Crystal record: Po3Sb2 (R-3m)

Po3Sb2 was built from Po3Bi2 (R-3m; itself a constructed crystal) by replacing Bi by Sb.

How was it computed?
r2SCAN+D3(BJ): meta-GGA DFT (VASP), gave the structure
PET-MAD-S 1.6+D3(BJ): machine-learned potential, relaxed for itself

Computing times, on virtual CPUs of a shared Intel Xeon server
Method | k-points | One run
r2SCAN+D3(BJ) (VASP) | 6×6×6 | 2.7 min on 1 CPU
r2SCAN+D3(BJ) (VASP, second run) | 6×6×6 | 2.5 min on 1 CPU
HSE06+D3(BJ) (VASP) | 8×8×8 | 54 min on 16 CPUs
PET-MAD-S 1.6+D3(BJ) | n/a | under 1 s on 1 CPU
One run is the wall time to compute the 5-atom cell from scratch, at fixed geometry with those k-points, plus any analysis of its bands, orbitals and charges, which differs between methods. HSE06+D3(BJ) (VASP) takes its exact exchange from every second k-point along each axis.

What does the calculation predict?
Formation energy (eV/atom): r2SCAN+D3(BJ) gives −0.049, PET-MAD-S 1.6+D3(BJ) gives 0.015
Volume per atom (Å³): r2SCAN+D3(BJ) gives 34.45, PET-MAD-S 1.6+D3(BJ) gives 33.87
Bulk modulus (GPa): PET-MAD-S 1.6+D3(BJ) gives 44

It has no band gap in r2SCAN+D3(BJ).

What is known of its stability?
At 0 K, PET-MAD-S 1.6+D3(BJ) finds no imaginary vibration in a supercell of 80 atoms.

Where are the atoms?
The crystal is trigonal (R-3m). Its primitive cell in fractional coordinates:
a, b, c = 4.398, 4.398, 10.592 Å; α, β, γ = 90°, 101.98°, 120°
Sb 0.797 0.3985 0.1955
Sb 0.203 0.6015 0.8045
Po 0 0 0
Po 0.4217 0.2108 0.6325
Po 0.5783 0.7892 0.3675